Relaxed structures from a DFT study of the CsCl-type RuAl(110) / C54 TiSi2(001) junction

They can include metastable forms and reference structures, such as a clean host or a free molecule. Learned potentials proposed many of the starting structures, and made any amorphous part.

The stack (40 Al, 40 Ru, 50 Si and 25 Ti atoms), relaxed in r2SCAN under constraints:
155
Lattice="8.3511 0 0 -4.2062 11.9129 0 0 0 33" pbc="T T F"
Ru 2.088 0 6.5
Ru 6.263 0 6.5
Al -0.004 1.489 6.5
Al 4.172 1.489 6.5
Ru 2.08 2.978 6.5
Ru 6.256 2.978 6.5
Al -0.012 4.467 6.5
Al 4.164 4.467 6.5
Ru -2.103 5.956 6.5
Ru 2.072 5.956 6.5
Al -0.019 7.446 6.5
Al 4.156 7.446 6.5
Ru -2.111 8.935 6.5
Ru 2.065 8.935 6.5
Al -0.027 10.424 6.5
Al 4.149 10.424 6.5
Ru 0 0 8.617
Ru 4.176 0 8.617
Al 2.084 1.489 8.617
Al 6.259 1.489 8.617
Ru -0.008 2.978 8.617
Ru 4.168 2.978 8.617
Al 2.076 4.467 8.617
Al 6.252 4.467 8.617
Ru -0.015 5.956 8.617
Ru 4.16 5.956 8.617
Al -2.107 7.446 8.617
Al 2.069 7.446 8.617
Ru -0.023 8.935 8.617
Ru 4.152 8.935 8.617
Al -2.115 10.424 8.617
Al 2.061 10.424 8.617
Al -0.005 1.463 10.707
Al 4.172 1.491 10.704
Ru 2.075 2.972 10.728
Ru 6.259 2.973 10.73
Al -0.012 4.467 10.701
Al 4.164 4.467 10.689
Ru -2.099 5.963 10.728
Ru 2.069 5.961 10.73
Al 4.155 7.443 10.704
Al -0.018 7.471 10.707
Ru 2.073 8.945 10.745
Al -0.03 10.4 10.712
Al 4.151 10.447 10.712
Ru 2.048 11.902 10.745
Ru -2.119 8.941 10.753
Ru -2.111 11.906 10.753
Ru 0 2.952 12.805
Ru 4.158 3.001 12.811
Al 2.07 4.469 12.84
Al 6.258 4.464 12.84
Ru 4.169 5.933 12.811
Ru -0.024 5.982 12.805
Ru 4.143 8.954 12.82
Ru -0.021 11.893 12.821
Ru 8.339 0.001 12.875
Al 2.082 1.488 12.877
Al 6.257 1.498 12.871
Al -2.106 7.446 12.877
Al 2.071 7.435 12.871
Ru -0.011 8.933 12.876
Al -2.115 10.423 12.939
Al 2.061 10.423 12.94
Al 4.156 1.49 14.704
Al -0.012 4.467 14.669
Al 4.172 7.444 14.705
Al 0.021 1.549 14.885
Al 4.163 4.466 14.864
Al -0.045 7.384 14.885
Al 4.133 10.36 14.856
Al -0.012 10.487 14.857
Ru 6.245 3.024 15.13
Ru 2.083 5.909 15.13
Ru 2.048 0.058 15.186
Ru 2.094 3.04 15.233
Ru 6.232 5.893 15.233
Ru -2.072 8.876 15.186
Ru 6.313 0.135 15.279
Ru 2.013 8.798 15.279
Si 6.924 1.93 17.13
Si 5.594 4.441 17.094
Si 2.73 4.489 17.095
Si 1.4 7 17.13
Si 1.393 1.9 17.165
Ti -0.013 4.465 17.245
Si -1.419 7.03 17.166
Ti 4.143 2.076 17.264
Ti 4.182 6.854 17.264
Si -2.898 9.247 17.334
Ti -0.016 9.214 17.303
Si -1.334 11.595 17.335
Ti 4.135 11.629 17.303
Si 2.888 9.325 17.361
Si 1.232 11.517 17.36
Ti 6.257 3.273 19.346
Ti 2.065 5.655 19.346
Ti 2.083 0.914 19.433
Si 4.873 0.869 19.415
Si 7.659 0.954 19.409
Si 0.67 3.212 19.357
Si 3.486 3.347 19.359
Si 4.836 5.581 19.36
Si -0.699 5.716 19.357
Ti -2.112 8.015 19.433
Si 0.664 7.975 19.408
Si 3.449 8.059 19.415
Si -3.5 10.409 19.443
Si -0.735 10.432 19.443
Ti 2.058 10.421 19.469
Si 0.662 0.849 21.544
Si 3.508 0.928 21.541
Ti 6.261 0.888 21.548
Si 4.836 3.227 21.508
Si -0.676 3.325 21.505
Ti 2.075 3.268 21.525
Si 0.647 5.602 21.505
Si 3.485 5.7 21.508
Ti 6.247 5.659 21.525
Ti 2.061 8.039 21.548
Si 4.815 7.998 21.541
Si -0.691 8.077 21.544
Ti -2.117 10.42 21.557
Si 0.635 10.385 21.56
Si 3.481 10.455 21.56
Ti -0.008 2.081 23.684
Si 2.757 2.052 23.68
Si 5.577 2.109 23.68
Si -1.424 4.435 23.68
Si 1.395 4.491 23.68
Ti 4.161 4.463 23.684
Ti -0.021 6.846 23.684
Si 2.745 6.818 23.68
Si 5.565 6.874 23.68
Si -1.437 9.2 23.68
Ti 4.149 9.228 23.684
Si 1.383 9.256 23.68
Si -2.799 11.639 23.68
Ti -0.033 11.611 23.684
Si 2.733 11.583 23.68
Si 1.402 2.109 25.807
Ti 4.167 2.081 25.803
Si 6.933 2.052 25.807
Si 2.751 4.435 25.807
Ti -0.015 4.463 25.803
Si 5.571 4.491 25.807
Si -1.431 6.818 25.807
Ti 4.155 6.846 25.803
Si 1.389 6.874 25.807
Ti -0.027 9.228 25.803
Si 2.739 9.2 25.807
Si -2.792 9.256 25.807
Si -1.443 11.583 25.807
Si 1.377 11.639 25.807
Ti 4.143 11.611 25.803

The stack (40 Al, 40 Ru, 50 Si and 25 Ti atoms), relaxed in r2SCAN under constraints:
155
Lattice="8.3511 0 0 -4.2062 11.9129 0 0 0 33" pbc="T T F"
Ru 2.088 0 6.5
Ru 6.263 0 6.5
Al -0.004 1.489 6.5
Al 4.172 1.489 6.5
Ru 2.08 2.978 6.5
Ru 6.256 2.978 6.5
Al -0.012 4.467 6.5
Al 4.164 4.467 6.5
Ru -2.103 5.956 6.5
Ru 2.072 5.956 6.5
Al -0.019 7.446 6.5
Al 4.156 7.446 6.5
Ru -2.111 8.935 6.5
Ru 2.065 8.935 6.5
Al -0.027 10.424 6.5
Al 4.149 10.424 6.5
Ru 0 0 8.617
Ru 4.176 0 8.617
Al 2.084 1.489 8.617
Al 6.259 1.489 8.617
Ru -0.008 2.978 8.617
Ru 4.168 2.978 8.617
Al 2.076 4.467 8.617
Al 6.252 4.467 8.617
Ru -0.015 5.956 8.617
Ru 4.16 5.956 8.617
Al -2.107 7.446 8.617
Al 2.069 7.446 8.617
Ru -0.023 8.935 8.617
Ru 4.152 8.935 8.617
Al -2.115 10.424 8.617
Al 2.061 10.424 8.617
Al -0.004 1.491 10.703
Al 4.17 1.48 10.695
Ru 2.079 2.982 10.727
Ru 6.256 2.982 10.723
Al -0.012 4.486 10.698
Al 4.163 4.471 10.704
Ru 2.08 5.97 10.738
Ru 6.241 5.967 10.743
Al -0.022 7.432 10.706
Al 4.159 7.475 10.713
Al -0.026 10.44 10.704
Al 4.146 10.399 10.712
Ru -2.127 11.905 10.736
Ru 2.062 11.908 10.738
Ru -2.102 8.938 10.753
Ru 2.055 8.933 10.75
Ru 4.158 0.021 12.836
Al 6.262 1.496 12.843
Ru -0.015 3.01 12.803
Ru 4.172 2.958 12.804
Al 6.248 4.472 12.85
Ru 0 5.952 12.848
Ru 4.145 5.989 12.819
Ru -0.02 8.938 12.812
Ru -4.194 11.892 12.815
Al 2.076 1.5 12.85
Al 2.08 4.467 12.853
Al -2.106 7.437 12.913
Al 2.072 7.46 12.927
Ru 4.148 8.94 12.88
Al -2.119 10.42 12.917
Al 2.059 10.444 12.899
Al -0.013 1.5 14.676
Al 4.171 4.47 14.681
Al 0.011 7.493 14.78
Al -0.058 10.404 14.756
Al 4.175 1.526 14.871
Al -0.023 4.435 14.876
Al 4.122 7.392 14.892
Al 4.192 10.494 14.893
Ru 6.234 0.088 15.132
Ru 2.078 2.982 15.138
Ru 6.251 2.978 15.225
Ru -2.073 5.88 15.151
Ru -2.154 8.871 15.216
Ru 2.115 0.109 15.267
Ru 2.035 5.857 15.271
Ru 2.12 9.06 15.254
Si 5.598 1.639 17.101
Si 2.734 1.699 17.11
Si 1.419 4.228 17.115
Si -1.446 4.278 17.112
Ti -0.026 1.758 17.249
Si 5.488 6.635 17.218
Si 2.777 11.139 17.175
Ti 4.18 4.15 17.252
Ti -0.01 6.503 17.285
Si 2.857 6.639 17.303
Ti 4.144 8.908 17.314
Si -2.902 11.165 17.28
Ti -0.061 11.302 17.28
Si 1.236 8.838 17.39
Si -1.317 8.955 17.384
Ti 2.075 2.952 19.345
Si 0.679 0.528 19.378
Si 3.485 0.641 19.377
Ti 6.262 0.571 19.367
Si 4.839 2.881 19.356
Si -0.688 3.02 19.356
Si 0.664 5.264 19.385
Ti 6.24 5.327 19.385
Si 3.466 5.37 19.389
Si -0.733 7.728 19.436
Si 4.851 7.688 19.438
Si 0.677 10.086 19.433
Si 3.447 10.139 19.431
Ti 2.066 7.703 19.464
Ti -2.121 10.119 19.459
Si 4.843 0.531 21.52
Ti 2.081 0.57 21.533
Si 7.676 0.621 21.517
Si 0.653 2.905 21.505
Si 3.496 3.006 21.503
Ti 6.251 2.958 21.522
Ti 2.067 5.342 21.537
Si 4.825 5.295 21.525
Si -0.691 5.381 21.525
Ti -2.114 7.721 21.556
Si 0.638 7.686 21.555
Si 3.486 7.758 21.557
Si -3.542 10.067 21.555
Si -0.693 10.141 21.551
Ti 2.059 10.104 21.556
Si 6.932 1.739 23.679
Si 1.401 1.795 23.679
Ti 4.166 1.767 23.683
Ti -0.015 4.15 23.683
Si 2.75 4.121 23.679
Si 5.57 4.178 23.679
Si -1.432 6.504 23.679
Ti 4.154 6.532 23.683
Si 1.388 6.56 23.679
Si -2.793 8.943 23.679
Ti -0.028 8.915 23.683
Si 2.738 8.886 23.679
Si -1.444 11.269 23.679
Si 1.376 11.325 23.679
Ti 4.142 11.297 23.683
Si 2.756 1.739 25.806
Ti -0.009 1.767 25.802
Si 5.576 1.795 25.806
Si -1.425 4.121 25.806
Ti 4.16 4.15 25.802
Si 1.394 4.178 25.806
Ti -0.022 6.532 25.802
Si 2.744 6.504 25.806
Si 5.564 6.56 25.806
Si -1.438 8.886 25.806
Si 1.382 8.943 25.806
Ti 4.148 8.915 25.802
Si -2.8 11.325 25.806
Ti -0.034 11.297 25.802
Si 2.732 11.269 25.806

The stack (40 Al, 40 Ru, 50 Si and 25 Ti atoms), relaxed in r2SCAN under constraints:
155
Lattice="8.3511 0 0 -4.2062 11.9129 0 0 0 33" pbc="T T F"
Ru 2.088 0 6.5
Ru 6.263 0 6.5
Al -0.004 1.489 6.5
Al 4.172 1.489 6.5
Ru 2.08 2.978 6.5
Ru 6.256 2.978 6.5
Al -0.012 4.467 6.5
Al 4.164 4.467 6.5
Ru -2.103 5.956 6.5
Ru 2.072 5.956 6.5
Al -0.019 7.446 6.5
Al 4.156 7.446 6.5
Ru -2.111 8.935 6.5
Ru 2.065 8.935 6.5
Al -0.027 10.424 6.5
Al 4.149 10.424 6.5
Ru 0 0 8.617
Ru 4.176 0 8.617
Al 2.084 1.489 8.617
Al 6.259 1.489 8.617
Ru -0.008 2.978 8.617
Ru 4.168 2.978 8.617
Al 2.076 4.467 8.617
Al 6.252 4.467 8.617
Ru -0.015 5.956 8.617
Ru 4.16 5.956 8.617
Al -2.107 7.446 8.617
Al 2.069 7.446 8.617
Ru -0.023 8.935 8.617
Ru 4.152 8.935 8.617
Al -2.115 10.424 8.617
Al 2.061 10.424 8.617
Ru 2.088 0 10.733
Ru 6.263 0 10.742
Al 0 1.491 10.715
Al 4.167 1.49 10.72
Ru 2.08 2.996 10.72
Ru 6.254 2.962 10.731
Al -0.023 4.465 10.722
Al 4.175 4.47 10.72
Ru 2.07 5.942 10.718
Ru -2.101 5.971 10.718
Al -0.008 7.448 10.722
Al 4.145 7.443 10.72
Ru -2.111 8.917 10.72
Ru 2.066 8.951 10.731
Al -0.031 10.422 10.715
Al 4.153 10.423 10.72
Al 2.083 1.538 12.783
Al 6.25 4.486 12.773
Al 2.07 7.427 12.773
Al -2.114 10.375 12.783
Ru 8.328 0.004 12.857
Al 6.256 1.488 12.883
Ru -0.006 2.973 12.864
Ru 4.162 2.978 12.869
Al 2.075 4.471 12.858
Ru -0.015 5.956 12.87
Ru 4.16 5.956 12.861
Al -2.106 7.442 12.858
Ru -0.025 8.94 12.864
Ru 4.158 8.935 12.869
Al 2.064 10.425 12.883
Ru -0.008 11.909 12.857
Ru 2.088 0 14.795
Al 0.135 4.457 14.834
Al 4.022 4.464 14.834
Al 4.299 7.449 14.834
Al -0.166 7.457 14.834
Al -0.057 1.484 14.874
Al 4.224 1.479 14.866
Al 0.027 10.428 14.874
Al 4.096 10.435 14.865
Ru 6.266 3.108 15.019
Ru 2.054 8.805 15.02
Ru 6.242 5.816 15.139
Ru 2.078 6.098 15.139
Ru 6.263 0 15.297
Ru 2.08 2.829 15.283
Ru -2.112 9.084 15.283
Ti 2.086 0.002 17.092
Si 7.776 0.082 17.17
Ti 6.246 2.261 17.194
Si 0.661 2.403 17.207
Si 3.561 2.588 17.188
Si -0.903 4.706 17.155
Ti 2.093 4.766 17.219
Si 4.938 4.766 17.181
Ti -2.126 7.148 17.219
Si 3.381 7.148 17.18
Si 0.872 7.209 17.155
Si 4.757 9.326 17.187
Si -0.695 9.513 17.208
Ti 2.071 9.653 17.194
Si 0.541 11.833 17.169
Si 6.945 1.125 19.337
Si 1.435 1.231 19.295
Ti 4.171 1.209 19.296
Si 2.743 3.541 19.349
Ti -0.009 3.601 19.325
Si 5.618 3.618 19.325
Si -1.428 5.928 19.348
Si 1.395 5.986 19.348
Ti 4.159 5.957 19.346
Ti -0.024 8.313 19.324
Si 2.7 8.296 19.325
Si -2.776 8.374 19.349
Si -1.469 10.684 19.294
Ti 4.147 10.705 19.296
Si 1.373 10.789 19.337
Ti 0.008 1.194 21.438
Si 2.751 1.152 21.437
Si 5.586 1.233 21.445
Ti 4.173 3.576 21.444
Ti 4.144 8.339 21.444
Ti -0.042 10.721 21.437
Si 2.732 10.681 21.445
Si -2.785 10.762 21.437
Si 6.931 3.537 21.458
Si 1.404 3.611 21.455
Si 2.745 5.923 21.455
Ti -0.017 5.957 21.458
Si 5.573 5.991 21.455
Si -1.437 8.304 21.455
Si 1.387 8.377 21.457
Si 3.496 0.029 23.589
Ti 6.262 0.001 23.593
Si -0.685 2.412 23.589
Ti 2.08 2.383 23.593
Si 4.846 2.355 23.589
Si 0.664 4.738 23.589
Si 3.484 4.794 23.589
Ti 6.25 4.766 23.593
Ti 2.068 7.148 23.593
Si 4.833 7.12 23.589
Si -0.698 7.177 23.589
Ti -2.114 9.531 23.593
Si 0.652 9.503 23.589
Si 3.472 9.559 23.589
Si -3.53 11.885 23.589
Ti 2.086 0.001 25.712
Si 7.672 0.029 25.716
Si 0.67 2.355 25.716
Si 3.49 2.412 25.716
Ti 6.256 2.383 25.712
Si 4.84 4.738 25.716
Si -0.692 4.794 25.716
Ti 2.074 4.766 25.712
Ti -2.108 7.148 25.712
Si 0.658 7.12 25.716
Si 3.478 7.177 25.716
Ti 2.062 9.531 25.712
Si 4.827 9.503 25.716
Si -0.704 9.559 25.716
Si 0.646 11.885 25.716

The stack (40 Al, 40 Ru, 50 Si and 25 Ti atoms), relaxed in r2SCAN under constraints:
155
Lattice="8.3511 0 0 -4.2062 11.9129 0 0 0 33" pbc="T T F"
Ru 2.088 0 6.5
Ru 6.263 0 6.5
Al -0.004 1.489 6.5
Al 4.172 1.489 6.5
Ru 2.08 2.978 6.5
Ru 6.256 2.978 6.5
Al -0.012 4.467 6.5
Al 4.164 4.467 6.5
Ru -2.103 5.956 6.5
Ru 2.072 5.956 6.5
Al -0.019 7.446 6.5
Al 4.156 7.446 6.5
Ru -2.111 8.935 6.5
Ru 2.065 8.935 6.5
Al -0.027 10.424 6.5
Al 4.149 10.424 6.5
Ru 0 0 8.617
Ru 4.176 0 8.617
Al 2.084 1.489 8.617
Al 6.259 1.489 8.617
Ru -0.008 2.978 8.617
Ru 4.168 2.978 8.617
Al 2.076 4.467 8.617
Al 6.252 4.467 8.617
Ru -0.015 5.956 8.617
Ru 4.16 5.956 8.617
Al -2.107 7.446 8.617
Al 2.069 7.446 8.617
Ru -0.023 8.935 8.617
Ru 4.152 8.935 8.617
Al -2.115 10.424 8.617
Al 2.061 10.424 8.617
Ru 2.09 -0.001 10.742
Ru 6.257 0.002 10.743
Al -0.002 1.479 10.726
Al 4.17 1.494 10.693
Ru 2.075 2.975 10.737
Ru 6.263 2.97 10.74
Al -0.014 4.462 10.707
Al 4.17 4.457 10.698
Ru -2.096 5.961 10.727
Ru 2.071 5.952 10.721
Al -0.015 7.455 10.715
Al 4.153 7.453 10.698
Ru -2.117 8.935 10.736
Ru 2.067 8.943 10.739
Al -0.028 10.412 10.711
Al 4.147 10.437 10.718
Ru 4.171 0.016 12.826
Ru 4.155 2.956 12.832
Al 2.086 4.468 12.847
Al 6.252 4.465 12.836
Ru -0.006 5.94 12.837
Ru 4.168 5.957 12.79
Al 2.066 7.448 12.827
Ru 4.155 8.94 12.848
Al 2.066 1.486 12.874
Al 6.271 1.492 12.88
Ru -0.004 2.991 12.863
Al -2.099 7.438 12.859
Ru -0.04 8.932 12.857
Al -2.123 10.424 12.868
Al 2.057 10.428 12.877
Ru 4.128 11.908 12.881
Al 4.13 4.467 14.729
Al 4.238 1.453 14.82
Al -0.049 1.56 14.821
Al 0.079 4.484 14.849
Al -0.055 7.348 14.816
Al 4.196 7.46 14.764
Al -0.039 10.526 14.766
Al 4.144 10.347 14.867
Ru 2.155 6.011 15.103
Ru 2.001 8.88 15.134
Ru 2.007 0.025 15.158
Ru 6.204 3.049 15.156
Ru 6.238 5.884 15.152
Ru -2.061 8.921 15.209
Ru 2.134 2.94 15.288
Ru 2.121 11.9 15.312
Si 0.035 9.09 16.749
Si 4.488 5.862 16.834
Si 0.089 0.081 16.913
Si 2.667 1.316 17.034
Si 4.284 3.175 17.003
Si 0.587 2.748 17.127
Si -1.392 4.559 17.143
Si 1.459 7.286 17.059
Si 0.527 11.681 17.211
Ti 6.527 1.888 17.299
Ti 2.292 4.799 17.276
Ti -1.695 7.27 17.294
Si 4.542 8.637 17.296
Ti 2.467 9.983 17.302
Ti -1.933 10.486 17.319
Si 1.687 1.496 19.241
Ti 4.394 1.478 19.239
Si 5.876 3.755 19.275
Ti 0.248 3.854 19.329
Si 1.708 6.235 19.316
Ti 4.474 6.292 19.318
Ti 0.272 8.617 19.272
Si 3.032 3.811 19.432
Si -1.119 6.21 19.445
Si 2.991 8.566 19.389
Si -2.407 8.7 19.358
Ti 4.418 10.953 19.358
Si 1.652 11.057 19.402
Si 7.215 1.41 19.577
Si -1.146 11.001 19.572
Si 3.059 1.416 21.456
Ti 0.346 1.465 21.505
Si 5.819 1.493 21.523
Si -1.127 3.812 21.469
Ti 4.486 3.841 21.471
Si 1.7 3.89 21.494
Ti 0.31 6.228 21.494
Si 3.061 6.196 21.47
Si 5.879 6.269 21.489
Si -1.096 8.588 21.483
Ti 4.464 8.621 21.479
Si 1.682 8.663 21.486
Si -2.523 11.023 21.534
Ti 0.297 10.999 21.54
Si 3.037 10.961 21.501
Si 0.973 0.234 23.639
Si 3.793 0.29 23.639
Ti 6.558 0.262 23.643
Ti 2.377 2.645 23.643
Si 5.142 2.616 23.639
Si -0.389 2.673 23.639
Si 0.961 4.999 23.639
Ti 6.546 5.027 23.643
Si 3.78 5.055 23.639
Si -0.401 7.438 23.639
Ti 2.364 7.41 23.643
Si 5.13 7.382 23.639
Ti -1.817 9.792 23.643
Si 0.948 9.764 23.639
Si 3.768 9.821 23.639
Si 5.148 0.234 25.766
Ti 2.383 0.262 25.762
Si 7.968 0.29 25.766
Si 0.967 2.616 25.766
Ti 6.552 2.645 25.762
Si 3.787 2.673 25.766
Ti 2.371 5.027 25.762
Si 5.136 4.999 25.766
Si -0.395 5.055 25.766
Ti -1.811 7.41 25.762
Si 0.954 7.382 25.766
Si 3.774 7.438 25.766
Si -3.227 9.764 25.766
Si -0.407 9.821 25.766
Ti 2.358 9.792 25.762

The stack (40 Al, 40 Ru, 52 Si and 26 Ti atoms), relaxed in r2SCAN under constraints:
158
Lattice="8.3511 0 0 -4.2062 11.9129 0 0 0 33" pbc="T T F"
Ru 2.088 0 6.5
Ru 6.263 0 6.5
Al -0.004 1.489 6.5
Al 4.172 1.489 6.5
Ru 2.08 2.978 6.5
Ru 6.256 2.978 6.5
Al -0.012 4.467 6.5
Al 4.164 4.467 6.5
Ru -2.103 5.956 6.5
Ru 2.072 5.956 6.5
Al -0.019 7.446 6.5
Al 4.156 7.446 6.5
Ru -2.111 8.935 6.5
Ru 2.065 8.935 6.5
Al -0.027 10.424 6.5
Al 4.149 10.424 6.5
Ru 0 0 8.617
Ru 4.176 0 8.617
Al 2.084 1.489 8.617
Al 6.259 1.489 8.617
Ru -0.008 2.978 8.617
Ru 4.168 2.978 8.617
Al 2.076 4.467 8.617
Al 6.252 4.467 8.617
Ru -0.015 5.956 8.617
Ru 4.16 5.956 8.617
Al -2.107 7.446 8.617
Al 2.069 7.446 8.617
Ru -0.023 8.935 8.617
Ru 4.152 8.935 8.617
Al -2.115 10.424 8.617
Al 2.061 10.424 8.617
Ru 2.092 0.017 10.718
Ru 6.258 0.022 10.714
Al -0.003 1.492 10.72
Al 4.17 1.506 10.747
Ru 2.079 2.978 10.746
Ru 6.255 2.974 10.748
Al 4.166 4.448 10.741
Al -0.012 4.458 10.727
Ru 2.075 5.937 10.732
Ru 6.247 5.938 10.73
Al -0.019 7.43 10.703
Al 4.158 7.418 10.713
Ru -2.115 8.934 10.694
Ru 2.07 8.933 10.694
Al -0.027 10.445 10.71
Al 4.147 10.449 10.71
Al -2.107 7.407 12.79
Al 2.076 7.416 12.79
Ru -0.024 8.941 12.771
Ru 4.153 8.934 12.78
Al -2.119 10.452 12.775
Al 2.065 10.474 12.766
Ru -0.003 0.025 12.856
Ru 4.176 0.017 12.878
Al 2.09 1.497 12.878
Al 6.25 1.488 12.884
Ru -0.006 2.957 12.876
Ru 4.163 2.976 12.939
Al 2.08 4.451 12.887
Al 6.252 4.459 12.872
Ru -0.013 5.948 12.859
Ru 4.165 5.928 12.88
Al -0.005 4.457 14.8
Al -0.008 7.441 14.803
Al 4.172 7.459 14.791
Al 4.148 10.381 14.814
Al -0.012 1.504 14.943
Ru -2.056 8.922 14.881
Ru 2.004 8.987 14.854
Al -0.036 10.449 14.879
Al 4.168 1.451 14.978
Al 4.172 4.476 14.969
Ru -2.168 11.875 15.095
Ru 6.253 3.002 15.192
Ru 2.095 5.96 15.203
Ru 2.101 11.896 15.201
Ru 2.071 2.973 15.305
Ru -2.083 5.962 15.374
Si 2.415 7.847 16.696
Si -2.502 7.907 16.839
Si -2.073 10.279 16.829
Si 2.012 10.252 16.905
Si 2.012 1.296 17.004
Si 6.278 1.501 17.011
Si 2.439 4.467 17.076
Si 5.864 4.266 17.159
Ti -0.012 4.145 17.54
Ti -0.034 8.773 17.55
Ti -0.068 11.639 17.555
Ti 4.101 2.609 17.75
Si -1.233 6.279 17.73
Ti 4.114 6.297 17.692
Ti 4.169 11.407 17.66
Si 1.151 6.388 17.794
Si 4.09 8.922 18.119
Si -0.021 1.824 18.248
Ti 2.06 10.106 19.632
Si -0.72 10.173 19.646
Ti 2.07 0.651 19.692
Ti 6.278 2.968 19.721
Ti -2.117 7.705 19.685
Si 4.832 0.655 19.76
Si -0.673 5.341 19.843
Ti 2.139 5.266 19.767
Si 4.855 5.257 19.836
Si 0.66 7.734 19.822
Si -3.41 10.25 19.845
Si 7.594 0.415 19.926
Si 0.746 3.144 19.923
Si 3.441 7.554 19.894
Si 3.501 2.951 20.049
Si 0.633 10.102 21.821
Si 0.699 0.577 21.909
Si 3.497 0.602 21.871
Ti 6.23 0.592 21.937
Si -0.709 2.986 21.904
Si 0.694 5.33 21.925
Ti 6.256 5.342 21.931
Si 3.511 5.369 21.939
Ti 2.067 7.73 21.943
Si 4.863 7.713 21.894
Si -0.709 7.772 21.891
Ti -2.076 10.12 21.913
Si 3.462 10.111 21.868
Ti 2.067 2.969 22.007
Si 4.914 2.953 21.97
Ti 0.001 1.779 24.067
Si 2.767 1.751 24.063
Si 5.587 1.807 24.063
Si -1.415 4.133 24.063
Si 1.405 4.19 24.063
Ti 4.171 4.162 24.067
Ti -0.011 6.544 24.067
Si 2.755 6.516 24.063
Si 5.575 6.572 24.063
Si -1.427 8.899 24.063
Ti 4.159 8.927 24.067
Si 1.393 8.955 24.063
Si -2.789 11.337 24.063
Ti -0.023 11.309 24.067
Si 2.742 11.281 24.063
Si 1.411 1.807 26.19
Ti 4.177 1.779 26.186
Si 6.943 1.751 26.19
Si 2.761 4.133 26.19
Ti -0.005 4.162 26.186
Si 5.581 4.19 26.19
Si -1.421 6.516 26.19
Ti 4.165 6.544 26.186
Si 1.399 6.572 26.19
Ti -0.017 8.927 26.186
Si 2.749 8.899 26.19
Si -2.783 8.955 26.19
Si -1.433 11.281 26.19
Si 1.387 11.337 26.19
Ti 4.152 11.309 26.186

One of the parted halves (40 Al and 40 Ru atoms), relaxed in r2SCAN with the first 32 atoms held:
80
Lattice="8.3511 0 0 -4.2062 11.9129 0 0 0 33" pbc="T T F"
Ru 2.088 0 6.5
Ru 6.263 0 6.5
Al -0.004 1.489 6.5
Al 4.172 1.489 6.5
Ru 2.08 2.978 6.5
Ru 6.256 2.978 6.5
Al -0.012 4.467 6.5
Al 4.164 4.467 6.5
Ru -2.103 5.956 6.5
Ru 2.072 5.956 6.5
Al -0.019 7.446 6.5
Al 4.156 7.446 6.5
Ru -2.111 8.935 6.5
Ru 2.065 8.935 6.5
Al -0.027 10.424 6.5
Al 4.149 10.424 6.5
Ru 0 0 8.617
Ru 4.176 0 8.617
Al 2.084 1.489 8.617
Al 6.259 1.489 8.617
Ru -0.008 2.978 8.617
Ru 4.168 2.978 8.617
Al 2.076 4.467 8.617
Al 6.252 4.467 8.617
Ru -0.015 5.956 8.617
Ru 4.16 5.956 8.617
Al -2.107 7.446 8.617
Al 2.069 7.446 8.617
Ru -0.023 8.935 8.617
Ru 4.152 8.935 8.617
Al -2.115 10.424 8.617
Al 2.061 10.424 8.617
Ru 2.088 0 10.725
Ru 6.264 0 10.725
Al -0.004 1.489 10.717
Al 4.172 1.489 10.717
Ru 2.08 2.978 10.725
Ru 6.256 2.978 10.725
Al -0.011 4.467 10.718
Al 4.164 4.468 10.717
Ru -2.103 5.956 10.725
Ru 2.073 5.957 10.725
Al -0.019 7.446 10.718
Al 4.157 7.446 10.717
Ru -2.11 8.935 10.725
Ru 2.065 8.935 10.726
Al -0.027 10.424 10.718
Al 4.149 10.424 10.717
Ru 0.001 0 12.818
Ru 4.177 0 12.818
Al 2.085 1.489 12.839
Al 6.261 1.489 12.839
Ru -0.007 2.978 12.818
Ru 4.169 2.978 12.818
Al 2.077 4.467 12.839
Al 6.253 4.468 12.839
Ru -0.014 5.956 12.819
Ru 4.161 5.957 12.818
Al -2.106 7.446 12.839
Al 2.07 7.446 12.839
Ru -0.022 8.935 12.819
Ru 4.153 8.935 12.819
Al -2.113 10.424 12.839
Al 2.062 10.424 12.839
Ru 2.089 0 14.94
Ru 6.265 0 14.941
Al -0.002 1.489 14.915
Al 4.173 1.489 14.915
Ru 2.081 2.978 14.941
Ru 6.257 2.978 14.94
Al -0.01 4.468 14.915
Al 4.165 4.467 14.915
Ru -2.102 5.956 14.941
Ru 2.074 5.957 14.94
Al -0.018 7.446 14.915
Al 4.158 7.446 14.915
Ru -2.11 8.935 14.941
Ru 2.066 8.934 14.94
Al -0.025 10.424 14.915
Al 4.149 10.424 14.915
